Relaxed structures from a DFT study of a Si dangling bond (backed by one Ge, one O and one Si) near the interface of HfO2/SiO2 on Si0.5Ge0.5(001) strained to Si

They can include metastable forms and reference structures, such as a clean host or a free molecule. Learned potentials proposed many of the starting structures, and made any amorphous part.

A reaction's end (Ge40H5Hf33O131Si82, net moment 1 μB), relaxed in r2SCAN:
291
Lattice="10.8885 0 0 0 10.8885 0 1.0953 -0.3708 38.3968" pbc="T T T"
O 2.848 2.73 0.002
O 8.313 8.107 0.049
Si 9.461 9.255 0.139
Si 4.034 3.844 0.162
Si 1.97 7.036 0.24
Si 4.037 9.419 0.225
Si 1.595 1.722 0.267
Si 7.213 6.951 0.344
Si 7.485 1.791 0.425
Si 9.118 3.6 0.433
Si 0.203 8.09 1.436
Si 2.832 0.073 1.492
Si 5.647 2.732 1.54
Ge 5.602 8.208 1.529
Si 8.476 0.027 1.568
Si 3.025 5.471 1.576
Ge 0.073 2.779 1.673
Si 8.308 5.393 1.677
Si 4.254 1.362 2.905
Si 9.762 6.772 2.932
Ge 1.541 9.497 2.883
Ge 7.016 9.584 2.94
Ge 1.552 4.177 2.976
Ge 4.318 6.822 3.026
Ge 9.752 1.3 3.105
Ge 6.93 4.07 3.062
Si 5.584 0.007 4.34
Si 2.916 2.725 4.301
Si 8.385 8.15 4.29
Si 8.359 2.715 4.415
Si 0.17 5.473 4.403
Si 2.922 8.204 4.354
Ge 0.257 10.82 4.449
Ge 5.635 5.465 4.492
Ge 6.981 1.338 5.756
Ge 1.617 1.39 5.8
Ge 4.191 4.07 5.794
Si 9.723 4.08 5.785
Ge 1.573 6.822 5.756
Ge 7.067 6.856 5.819
Si 4.272 9.535 5.769
Ge 9.677 9.482 5.785
Si 2.958 0.004 7.191
Si 8.354 0.002 7.168
Ge 5.622 2.72 7.18
Si 11.061 2.715 7.179
Si 8.397 5.432 7.191
Si 2.901 5.476 7.194
Ge 11.079 8.145 7.206
Si 5.614 8.179 7.181
Si 9.701 1.347 8.554
Ge 4.277 1.369 8.63
Ge 1.56 4.082 8.574
Ge 7.002 4.098 8.597
Si 4.273 6.8 8.572
Ge 9.702 6.788 8.636
Ge 1.575 9.54 8.595
Ge 7.018 9.522 8.575
Ge 5.68 0.006 10.032
Si 11.012 -0.03 9.95
Si 8.348 2.678 9.961
Si 2.954 2.784 10.006
Si 5.597 5.444 9.983
Ge 11.089 5.423 10.044
Si 2.952 8.157 9.975
Si 8.361 8.183 10.019
Ge 1.567 1.322 11.244
Ge 9.637 4.047 11.388
Si 4.303 4.12 11.447
Ge 1.584 6.846 11.418
Ge 6.973 6.796 11.374
Ge 4.307 9.501 11.411
Si 9.689 9.537 11.418
Ge 7.043 1.372 11.489
Si 2.905 0.009 12.699
Ge 11.069 2.619 12.682
Si 8.3 5.442 12.788
Si 2.97 5.515 12.827
Si 11.057 8.199 12.789
Si 8.36 -0.06 12.907
Si 5.625 2.728 12.86
Ge 5.688 8.169 12.91
Ge 1.562 4.045 14.005
Si 4.245 1.3 14.139
Si 9.674 6.82 14.108
Ge 1.671 9.472 14.112
Ge 9.805 1.254 14.239
Ge 6.99 4.082 14.287
Ge 4.198 6.917 14.364
Ge 7.058 9.521 14.475
Si 10.907 5.248 15.272
Si 2.647 2.486 15.366
Si 0.593 0.125 15.544
Si 8.76 2.97 15.493
Si 5.849 5.744 15.618
Si 5.156 10.543 15.551
Si 8.268 7.804 15.756
O 1.603 1.353 15.922
O 9.852 4.134 15.928
O 7.072 6.734 16.047
Si 3.774 8.641 16.106
O 0.846 6.171 16.346
O 3.082 3.295 16.714
O 8.225 2.216 16.835
H 5.554 0.261 16.856
O 5.149 5.354 17.034
H 1.364 5.725 17.023
O 11.152 10.31 16.986
H 4.746 8.052 17.086
O 2.441 8.774 17.069
O 8.94 8.024 17.247
Si 1.234 9.4 17.94
Si 7.919 2.708 18.346
Si 2.635 3.359 18.268
O 6.551 3.566 18.254
O 1.132 4.039 18.375
O 10.018 5.885 18.416
Si 5.362 4.637 18.455
Si 9.783 7.482 18.534
O 11.202 8.251 18.602
O 9.307 3.418 18.84
O 2.676 1.881 18.886
O 3.875 4.173 18.95
Si 10.549 4.473 19.012
O 1.898 10.271 19.131
O 7.487 1.486 19.285
O 5.954 5.587 19.626
Si 2.065 0.793 19.899
O 8.979 7.763 19.953
O 0.588 1.373 20.272
O 6.696 10.078 20.317
Si 7.562 0.552 20.588
O 10.804 4.676 20.582
O 9.16 0.275 20.778
Si 6.414 5.196 21.134
O 2.96 0.622 21.226
Si 10.403 1.064 21.414
O 7.862 4.537 21.387
Si 9.208 8.005 21.546
Hf 6.024 8.807 21.643
O 5.313 4.164 21.772
O 6.412 6.668 21.84
O 10.388 8.956 21.907
O 7.101 1.223 21.976
O 3.283 5.767 21.994
Hf 9.741 4.476 22.172
O 4.171 8.241 22.216
O 10.03 2.429 22.277
O 9.337 6.588 22.392
O 7.879 8.585 22.395
O 2.875 3.157 22.515
Si 3.918 4.376 22.53
O 1.573 7.703 22.478
O 11.057 0.289 22.68
Si 3.037 7.193 22.701
O 5.418 10.286 22.906
Hf 3.17 1.048 23.142
O 11.318 4.833 23.482
Hf 0.711 9.238 23.451
O 2.603 9.963 23.619
Hf 7.608 6.651 23.665
Hf 6.601 0.859 23.867
O 4.93 1.973 23.922
O 1.604 1.825 24.072
O 6.497 5.02 24.148
O 3.866 4.616 24.186
Hf 10.452 1.544 24.312
O 8.885 4.872 24.279
O 8.425 1.982 24.352
O 3.369 7.217 24.376
O 5.905 7.626 24.37
Hf 1.869 3.84 24.507
Hf 4.46 9.201 24.452
O 11.487 7.831 24.988
Hf 10.455 6.037 25.072
O 8.759 7.458 25.121
O 10.658 10.597 25.069
O 6.24 10.156 25.222
Hf 7.524 3.614 25.344
Hf 5.067 5.934 25.315
O 3.736 0.349 25.384
O 11.019 3.09 25.594
O 1.406 5.488 25.805
O 6.6 1.677 25.884
Hf 4.567 2.207 26.062
O 2.74 3.017 26.23
O 5.613 4.021 26.258
Hf 2.182 7.325 26.339
O 3.74 8.782 26.356
O 6.728 6.274 26.653
O 3.787 6.033 26.838
O 9.812 5.997 26.945
O 8.623 9.771 26.854
Hf 6.837 -0.244 27.088
Hf 8.322 7.59 27.117
Hf 10.542 10.418 27.121
O 1.476 0.779 27.174
O 8.021 3.759 27.235
O 1.303 9.121 27.198
Hf 3.04 10.478 27.232
O 9.945 1.454 27.353
Hf 0.963 2.719 27.488
O 4.715 0.884 27.683
O 6.516 8.814 27.884
Hf 6.534 4.915 28.22
O 1.971 6.909 28.401
O 9.996 7.949 28.352
O 7.291 1.131 28.521
O 10.413 3.913 28.532
O 2.265 3.794 28.647
Hf 8.9 2.493 28.704
O 4.93 3.659 28.772
Hf 3.401 5.475 28.819
O 8.045 6.174 28.879
Hf 9.977 5.854 29.084
O 5.249 6.384 29.176
O 2.793 9.724 29.194
O 10.644 10.336 29.204
Hf 0.857 8.512 29.308
Hf 5.624 1.878 29.534
O 0.95 1.868 29.671
O 7.323 3.469 29.73
Hf 5.79 8.324 29.715
O 5.437 10.481 29.987
O 3.754 1.505 30.222
O 11.093 6.935 30.442
Hf 2.384 2.968 30.525
O 9.304 1.881 30.599
O 2.936 5.111 30.707
O 7.406 8.197 30.693
Hf 3.633 10.36 30.845
Hf 10.925 0.491 30.913
O 9.559 4.667 31.062
O 4.425 8.465 31.21
O 0.941 9.36 31.216
O 5.873 2.507 31.565
Hf 7.953 3.242 31.721
O 1.971 0.855 31.926
O 1.079 3.689 31.972
Si 10.599 4.501 32.279
Si 7.733 8.399 32.262
O 3.522 3.377 32.398
O 7.098 4.926 32.399
O 9.194 7.839 32.53
Hf 11.186 7.866 32.47
O 9.903 0.09 32.6
O 2.415 7.21 32.585
O 7.483 9.948 32.629
Si 4.854 2.599 32.841
Hf 2.535 5.182 32.782
O 7.825 1.701 32.949
O 11.255 5.81 32.948
O 3.237 9.834 33.02
O 6.522 7.587 33.079
Si 8.428 0.241 33.241
O 4.285 1.114 33.209
Si 2.772 0.472 33.313
O 4.746 5.939 33.263
Hf 4.078 7.948 33.282
O 9.782 3.574 33.373
Si 6.396 5.934 33.414
O 5.459 3.318 34.175
O 11.216 8.716 34.262
O 1.945 0.769 34.63
O 2.461 5.189 34.743
O 7.205 5.834 34.828
O 8.28 0.057 34.864
Si 10.001 3.424 35.036
O 3.44 7.606 35.139
O 11.525 2.87 35.383
O 3.503 2.535 35.649
O 8.801 2.503 35.57
O 9.666 4.907 35.568
O 9.279 7.459 35.569
Si 5.13 2.792 35.701
Si 10.777 8.13 35.693
O 6.21 1.559 35.831
Si 1.974 1.946 35.756
Si 8.513 6.046 35.783
Si 2.464 6.442 35.763
Si 7.823 1.234 35.871
O 11.845 6.969 36.051
O 10.837 9.206 36.941
O 5.465 3.785 36.954
O 1.885 1.242 37.214
O 2.888 5.869 37.226
O 7.909 5.946 37.287
O 8.156 0.77 37.372
H 5.738 9.597 37.379
H 10.689 3.646 37.497
O 4.011 7.929 38.205

A reaction's end (Ge40H5Hf33O131Si82, net moment 1 μB), relaxed in r2SCAN:
291
Lattice="10.8885 0 0 0 10.8885 0 1.0953 -0.3708 38.3968" pbc="T T T"
O 8.324 8.125 0.038
Si 9.472 9.274 0.142
Si 4.044 3.862 0.163
Si 4.047 9.439 0.231
Si 1.606 1.742 0.273
Si 7.224 6.971 0.348
Si 1.983 7.058 0.25
Si 7.495 1.811 0.435
Si 9.129 3.622 0.438
Si 0.214 8.114 1.442
Si 2.843 0.095 1.497
Si 5.656 2.755 1.546
Ge 5.616 8.231 1.534
Si 8.492 0.047 1.572
Si 3.042 5.492 1.58
Ge 0.086 2.804 1.677
Si 8.32 5.417 1.682
Si 4.263 1.388 2.911
Si 9.772 6.798 2.939
Ge 1.55 9.525 2.889
Ge 7.031 9.609 2.945
Ge 1.564 4.204 2.981
Ge 4.332 6.847 3.032
Ge 9.764 1.326 3.111
Ge 6.939 4.097 3.067
Si 5.595 0.032 4.341
Si 2.928 2.753 4.307
Si 8.398 8.178 4.298
Si 8.369 2.743 4.418
Si 0.181 5.5 4.409
Si 2.935 8.232 4.354
Ge 0.269 -0.038 4.458
Ge 5.649 5.495 4.503
Ge 1.628 1.424 5.811
Ge 6.987 1.368 5.76
Ge 4.199 4.101 5.802
Si 9.732 4.109 5.79
Ge 1.582 6.858 5.759
Ge 7.079 6.89 5.832
Ge 9.685 9.514 5.795
Si 4.283 9.563 5.772
Si 2.972 0.031 7.191
Si 8.36 0.036 7.174
Ge 5.627 2.75 7.187
Si 11.063 2.747 7.188
Si 2.911 5.516 7.195
Si 8.41 5.462 7.199
Si 5.62 8.213 7.192
Ge 11.088 8.178 7.215
Ge 4.279 1.397 8.636
Si 9.698 1.385 8.565
Ge 1.563 4.13 8.571
Ge 7.011 4.13 8.601
Si 4.279 6.835 8.583
Ge 9.705 6.829 8.647
Ge 1.586 9.581 8.598
Ge 7.022 9.564 8.585
Si 11.004 -0.002 9.942
Ge 5.686 0.046 10.044
Si 8.347 2.712 9.97
Si 2.957 2.829 9.987
Si 5.604 5.469 9.982
Si 2.964 8.202 9.971
Si 8.364 8.224 10.022
Ge 11.091 5.463 10.05
Ge 1.556 1.38 11.215
Si 4.319 4.131 11.442
Ge 9.629 4.095 11.395
Ge 6.97 6.839 11.38
Ge 1.597 6.89 11.416
Ge 4.309 9.54 11.422
Si 9.672 9.59 11.427
Ge 7.043 1.414 11.516
Si 2.93 0.114 12.641
Ge 11.038 2.644 12.671
Si 3.003 5.544 12.784
Si 8.292 5.48 12.793
Si 11.044 8.241 12.772
Si 8.344 -0.037 12.924
Si 5.613 2.766 12.895
Ge 5.678 8.206 12.922
Ge 1.607 4.06 13.944
Ge 1.599 9.655 14.024
Si 9.642 6.898 14.115
Si 4.223 1.338 14.175
Ge 9.734 1.33 14.254
Ge 6.964 4.161 14.317
Ge 4.196 6.906 14.369
Ge 7.029 9.572 14.506
Si 10.861 5.215 15.095
Si 2.629 2.53 15.382
Si 0.525 0.233 15.504
Si 8.724 3.046 15.482
Si 3.228 8.806 15.505
Si 4.999 10.443 15.517
Si 5.824 5.797 15.653
Si 8.236 7.86 15.765
O 1.528 1.452 15.939
O 9.871 4.19 15.932
O 7.028 6.814 16.093
H 1.448 6.796 16.349
O 0.909 5.981 16.444
O 3.061 3.335 16.736
O 8.22 2.298 16.846
H 5.254 0.023 16.912
O 2.324 8.519 16.938
O 11.187 10.307 16.924
O 5.13 5.422 17.082
H 11.225 6.041 17.291
O 8.936 8.032 17.272
Si 1.261 9.384 17.855
Si 2.617 3.366 18.288
O 6.474 3.548 18.284
O 10.204 5.949 18.345
Si 7.876 2.749 18.354
O 1.086 3.955 18.453
Si 5.319 4.662 18.48
Si 9.772 7.541 18.565
O 11.187 8.316 18.609
O 2.713 1.886 18.901
O 9.226 3.538 18.86
O 3.831 4.214 18.98
O 2.049 10.244 18.975
Si 10.544 4.474 19.053
O 7.52 1.496 19.285
O 5.949 5.593 19.649
Si 2.113 0.733 19.842
O 8.977 7.695 19.982
O 0.597 1.22 20.203
O 6.694 10.069 20.307
Si 7.564 0.541 20.578
O 10.748 4.766 20.606
O 9.154 0.231 20.776
O 2.965 0.555 21.197
Si 6.406 5.187 21.154
Si 10.423 1.005 21.38
O 7.849 4.52 21.409
Si 9.207 7.975 21.58
Hf 6.022 8.799 21.642
O 5.309 4.146 21.777
O 6.416 6.658 21.86
O 10.397 8.927 21.896
O 7.1 1.211 21.965
O 3.277 5.743 21.995
O 10.069 2.399 22.209
Hf 9.715 4.437 22.204
O 4.175 8.216 22.204
O 9.333 6.569 22.43
O 7.878 8.577 22.401
O 2.875 3.125 22.494
Si 3.909 4.35 22.527
O 1.578 7.682 22.475
O 11.07 0.257 22.666
Si 3.042 7.172 22.7
O 5.414 10.271 22.903
Hf 3.175 1.018 23.114
Hf 0.719 9.214 23.45
O 11.309 4.796 23.488
O 2.607 9.939 23.613
Hf 7.598 6.637 23.69
Hf 6.607 0.843 23.858
O 4.927 1.945 23.908
O 1.615 1.796 24.059
O 3.86 4.586 24.183
O 6.493 4.999 24.152
Hf 10.464 1.518 24.293
O 8.439 1.979 24.323
O 8.882 4.854 24.288
O 3.372 7.196 24.374
O 5.9 7.61 24.387
Hf 1.867 3.811 24.511
Hf 4.462 9.188 24.462
O 11.49 7.814 24.987
Hf 10.455 6.023 25.074
O 8.761 7.449 25.129
O 10.659 10.583 25.064
O 6.248 10.143 25.216
Hf 5.059 5.908 25.32
O 3.741 0.32 25.379
Hf 7.522 3.594 25.35
O 11.026 3.051 25.591
O 1.405 5.466 25.801
O 6.61 1.663 25.866
Hf 4.566 2.183 26.047
O 2.742 2.993 26.23
O 5.607 3.996 26.259
Hf 2.182 7.304 26.345
O 3.74 8.76 26.36
O 6.729 6.254 26.65
O 3.783 6.012 26.84
O 9.817 5.983 26.945
O 8.625 9.761 26.856
Hf 6.84 -0.256 27.088
Hf 8.323 7.578 27.125
Hf 10.545 10.405 27.126
O 1.48 0.76 27.174
O 8.021 3.746 27.236
O 1.306 9.105 27.198
Hf 3.043 10.46 27.237
O 9.949 1.438 27.364
Hf 0.965 2.699 27.497
O 4.719 0.874 27.673
O 6.518 8.804 27.883
Hf 6.538 4.906 28.229
O 1.973 6.894 28.402
O 9.998 7.937 28.351
O 7.291 1.125 28.515
O 10.416 3.902 28.53
O 2.27 3.78 28.648
Hf 8.904 2.482 28.71
O 4.934 3.66 28.787
Hf 3.407 5.46 28.829
O 8.049 6.165 28.88
Hf 9.983 5.841 29.089
O 5.254 6.379 29.175
O 2.796 9.713 29.195
O 10.647 10.323 29.204
Hf 0.861 8.5 29.312
Hf 5.627 1.872 29.539
O 0.954 1.856 29.67
O 7.33 3.461 29.733
Hf 5.793 8.32 29.72
O 5.439 10.477 29.986
O 3.756 1.498 30.218
O 11.098 6.925 30.441
Hf 2.384 2.96 30.532
O 9.308 1.871 30.6
O 2.932 5.102 30.71
O 7.411 8.198 30.694
Hf 3.635 10.355 30.85
Hf 10.928 0.479 30.918
O 9.567 4.661 31.058
O 4.427 8.461 31.21
O 0.945 9.351 31.217
O 5.877 2.5 31.564
Hf 7.957 3.237 31.729
O 1.974 0.85 31.925
O 1.081 3.678 31.977
Si 10.603 4.495 32.28
Si 7.739 8.393 32.265
O 3.527 3.37 32.397
O 7.101 4.921 32.4
O 9.2 7.829 32.525
Hf 11.193 7.86 32.48
O 9.907 0.086 32.604
O 2.421 7.203 32.586
O 7.491 9.941 32.638
Si 4.859 2.593 32.844
Hf 2.541 5.175 32.795
O 7.828 1.693 32.947
O 11.262 5.803 32.948
O 3.237 9.829 33.018
O 6.525 7.581 33.077
O 4.29 1.105 33.201
Si 8.433 0.236 33.251
Si 2.775 0.468 33.316
O 4.75 5.935 33.267
Hf 4.083 7.943 33.289
O 9.778 3.574 33.371
Si 6.401 5.929 33.419
O 5.467 3.314 34.173
O 11.219 8.719 34.26
O 1.95 0.771 34.631
O 2.466 5.195 34.751
O 7.211 5.834 34.83
O 8.285 0.06 34.872
Si 10.004 3.427 35.04
O 3.442 7.61 35.139
O 11.529 2.872 35.375
O 3.508 2.539 35.639
O 8.801 2.508 35.566
O 9.671 4.914 35.562
O 9.283 7.466 35.563
Si 5.136 2.796 35.705
Si 10.78 8.138 35.697
O 6.213 1.56 35.832
Si 1.98 1.95 35.759
Si 8.519 6.053 35.788
Si 2.466 6.448 35.773
Si 7.827 1.238 35.882
O 11.846 6.974 36.046
O 5.473 3.797 36.948
O 10.847 9.218 36.937
O 1.894 1.253 37.216
O 2.893 5.886 37.235
O 7.919 5.958 37.291
O 8.164 0.785 37.381
H 5.748 9.617 37.384
H 10.694 3.664 37.497
O 4.024 7.947 38.201
O 3.951 2.379 38.388

A reaction's end (Ge40H5Hf33O131Si82, net moment 1 μB), relaxed in r2SCAN:
291
Lattice="10.8885 0 0 0 10.8885 0 1.0953 -0.3708 38.3968" pbc="T T T"
O 2.859 2.746 0.004
O 8.323 8.122 0.051
Si 9.473 9.27 0.14
Si 4.046 3.859 0.162
Si 1.983 7.052 0.243
Si 4.05 9.435 0.228
Si 1.608 1.737 0.272
Si 7.225 6.965 0.348
Si 7.498 1.807 0.428
Si 9.133 3.616 0.436
Si 0.217 8.108 1.437
Si 2.847 0.09 1.495
Si 5.66 2.751 1.543
Ge 5.616 8.224 1.533
Si 8.491 0.043 1.571
Si 3.041 5.488 1.577
Ge 0.087 2.796 1.677
Si 8.324 5.41 1.681
Si 4.269 1.381 2.91
Si 9.778 6.791 2.937
Ge 1.554 9.515 2.885
Ge 7.03 9.602 2.943
Ge 1.567 4.196 2.978
Ge 4.331 6.839 3.03
Ge 9.765 1.318 3.11
Ge 6.944 4.09 3.065
Si 5.601 0.027 4.344
Si 2.932 2.746 4.305
Si 8.401 8.172 4.294
Si 8.373 2.736 4.419
Si 0.189 5.492 4.408
Si 2.937 8.225 4.355
Ge 5.65 5.485 4.497
Ge 0.272 10.839 4.451
Ge 1.631 1.41 5.801
Ge 6.996 1.36 5.762
Ge 4.206 4.091 5.802
Si 9.74 4.101 5.788
Ge 1.591 6.846 5.76
Ge 7.084 6.878 5.822
Ge 9.69 9.505 5.791
Si 4.288 9.555 5.772
Si 2.971 0.024 7.19
Si 8.373 0.032 7.175
Ge 5.635 2.74 7.188
Si 11.079 2.736 7.18
Si 2.926 5.509 7.2
Si 8.413 5.454 7.193
Si 5.636 8.204 7.185
Ge 11.089 8.162 7.209
Ge 4.286 1.386 8.634
Si 9.718 1.379 8.567
Ge 1.577 4.115 8.566
Ge 7.021 4.119 8.601
Si 4.308 6.825 8.585
Ge 9.711 6.811 8.645
Ge 1.587 9.56 8.591
Ge 7.035 9.553 8.581
Si 11.029 -0.009 9.948
Ge 5.696 0.033 10.04
Si 8.365 2.715 9.978
Si 2.973 2.824 9.992
Ge 11.095 5.436 10.043
Si 5.638 5.466 10.002
Si 2.973 8.187 9.966
Si 8.372 8.212 10.026
Ge 1.577 1.372 11.217
Si 4.336 4.133 11.447
Ge 9.644 4.094 11.427
Ge 7.017 6.822 11.415
Ge 1.612 6.853 11.39
Ge 4.319 9.525 11.415
Si 9.697 9.563 11.423
Ge 7.057 1.404 11.502
Si 2.962 0.119 12.647
Ge 11.055 2.618 12.676
Si 11.09 8.211 12.741
Si 2.983 5.512 12.799
Si 8.349 -0.046 12.917
Si 5.671 2.779 12.889
Si 8.367 5.517 12.866
Ge 5.667 8.16 12.919
Ge 1.573 4.039 13.957
Ge 1.633 9.627 14
Si 4.282 1.343 14.164
Ge 9.751 1.302 14.252
Ge 7.016 4.164 14.339
Ge 4.182 6.871 14.377
Si 9.885 7.004 14.406
Ge 7.019 9.53 14.468
Si 2.653 2.515 15.365
Si 11.02 5.199 15.358
H 10.676 7.95 15.393
Si 0.549 0.191 15.493
Si 8.758 3.011 15.514
Si 3.254 8.798 15.517
Si 5.048 10.445 15.515
Si 5.8 5.761 15.667
Si 8.181 7.85 15.828
O 1.585 1.389 15.886
O 9.91 4.112 15.964
O 6.962 6.816 16.112
O 1.249 5.781 16.409
O 3.074 3.285 16.732
O 8.207 2.239 16.843
H 5.298 0.025 16.909
O 11.199 10.309 16.926
O 2.482 8.707 16.995
O 5.094 5.375 17.079
H 1.011 6.45 17.057
O 8.823 8.061 17.338
Si 1.272 9.38 17.862
Si 2.595 3.332 18.278
O 6.478 3.534 18.255
O 10.062 5.898 18.308
Si 7.872 2.717 18.352
O 1.069 3.899 18.46
Si 5.302 4.619 18.48
Si 9.764 7.483 18.531
O 11.218 8.206 18.473
O 2.696 1.833 18.864
O 9.228 3.474 18.86
O 3.821 4.157 18.984
Si 10.519 4.477 18.992
O 1.929 10.215 19.079
O 7.479 1.477 19.284
O 5.931 5.56 19.642
Si 2.077 0.741 19.864
O 9.032 7.72 19.98
O 0.589 1.294 20.235
O 6.694 10.06 20.317
Si 7.556 0.538 20.584
O 10.732 4.772 20.558
O 9.152 0.256 20.778
Si 6.399 5.182 21.15
O 2.952 0.58 21.209
Si 10.41 1.038 21.395
O 7.847 4.532 21.416
Si 9.221 7.987 21.573
Hf 6.02 8.795 21.65
O 5.304 4.146 21.786
O 6.404 6.658 21.847
O 10.39 8.955 21.92
O 7.093 1.211 21.971
O 3.274 5.755 21.999
O 10.049 2.421 22.237
Hf 9.734 4.465 22.167
O 4.166 8.229 22.214
O 9.347 6.581 22.43
O 7.879 8.568 22.395
O 2.864 3.141 22.506
Si 3.905 4.362 22.532
O 1.569 7.693 22.486
O 11.063 0.282 22.674
Si 3.033 7.183 22.705
O 5.414 10.275 22.908
Hf 3.166 1.034 23.122
O 11.311 4.812 23.481
Hf 0.715 9.234 23.46
O 2.605 9.954 23.621
Hf 7.6 6.636 23.673
Hf 6.598 0.85 23.863
O 4.922 1.956 23.914
O 1.609 1.809 24.072
O 3.856 4.598 24.189
O 6.488 5.006 24.154
Hf 10.454 1.537 24.297
O 8.427 1.979 24.336
O 8.878 4.863 24.287
O 3.367 7.206 24.38
O 5.899 7.616 24.374
Hf 1.862 3.825 24.51
Hf 4.458 9.194 24.46
O 11.483 7.828 24.994
Hf 10.449 6.033 25.066
O 8.751 7.453 25.123
O 10.656 10.597 25.068
O 6.241 10.148 25.221
Hf 7.521 3.604 25.345
Hf 5.058 5.922 25.318
O 3.737 0.334 25.389
O 11.018 3.071 25.594
O 1.399 5.479 25.8
O 6.6 1.67 25.875
Hf 4.561 2.196 26.052
O 2.737 3.007 26.234
O 5.607 4.009 26.264
Hf 2.176 7.315 26.343
O 3.737 8.77 26.362
O 6.721 6.269 26.654
O 3.779 6.022 26.841
O 9.811 5.994 26.941
O 8.623 9.768 26.855
Hf 6.839 -0.246 27.087
Hf 8.319 7.585 27.117
Hf 10.542 10.415 27.124
O 1.476 0.771 27.18
O 8.018 3.754 27.236
O 1.302 9.116 27.201
Hf 3.041 10.471 27.236
O 9.945 1.448 27.364
Hf 0.962 2.711 27.492
O 4.713 0.887 27.682
O 6.515 8.813 27.885
Hf 6.532 4.913 28.223
O 1.966 6.901 28.403
O 9.995 7.945 28.351
O 7.288 1.131 28.519
O 10.412 3.911 28.532
Hf 8.899 2.492 28.707
O 2.263 3.79 28.651
O 4.927 3.666 28.787
Hf 3.402 5.47 28.825
O 8.045 6.17 28.879
Hf 9.978 5.852 29.082
O 5.248 6.386 29.177
O 2.793 9.718 29.197
O 10.643 10.332 29.206
Hf 0.856 8.509 29.31
Hf 5.622 1.878 29.535
O 0.95 1.864 29.676
O 7.323 3.467 29.733
Hf 5.791 8.325 29.718
O 5.435 10.481 29.988
O 3.753 1.503 30.225
O 11.09 6.934 30.444
Hf 2.383 2.967 30.53
O 9.302 1.878 30.601
O 2.932 5.111 30.712
O 7.408 8.2 30.696
Hf 3.632 10.359 30.848
Hf 10.924 0.488 30.915
O 9.562 4.664 31.064
O 4.427 8.465 31.214
O 0.942 9.358 31.218
O 5.874 2.504 31.567
Hf 7.953 3.241 31.724
O 1.971 0.855 31.93
O 1.08 3.685 31.978
Si 10.601 4.5 32.281
Si 7.736 8.401 32.265
O 3.525 3.377 32.401
O 7.101 4.926 32.404
O 9.196 7.84 32.533
Hf 11.188 7.865 32.473
O 9.905 0.091 32.605
O 2.418 7.209 32.588
O 7.486 9.949 32.636
Si 4.857 2.599 32.843
Hf 2.536 5.181 32.788
O 11.258 5.809 32.95
O 7.827 1.702 32.954
O 3.238 9.835 33.022
O 6.524 7.588 33.082
Si 8.43 0.243 33.247
O 4.287 1.114 33.212
Si 2.774 0.472 33.317
O 4.75 5.94 33.269
Hf 4.081 7.948 33.284
O 9.783 3.576 33.377
Si 6.4 5.935 33.419
O 5.465 3.319 34.175
O 11.221 8.718 34.262
O 1.95 0.773 34.636
O 2.463 5.195 34.749
O 7.21 5.838 34.833
O 8.284 0.061 34.87
Si 10.006 3.428 35.04
O 3.442 7.613 35.142
O 11.53 2.874 35.386
O 8.806 2.509 35.575
O 9.671 4.913 35.57
O 9.285 7.465 35.572
O 3.509 2.541 35.651
Si 5.136 2.797 35.703
Si 10.783 8.136 35.696
O 6.215 1.564 35.837
Si 1.981 1.951 35.76
Si 8.519 6.052 35.787
Si 2.468 6.449 35.768
Si 7.828 1.239 35.878
O 11.849 6.975 36.057
O 10.845 9.216 36.94
O 5.473 3.796 36.952
O 1.895 1.251 37.22
O 2.897 5.881 37.231
O 7.919 5.955 37.293
O 8.164 0.78 37.379
H 5.751 9.613 37.383
H 10.704 3.662 37.5
O 4.025 7.944 38.205
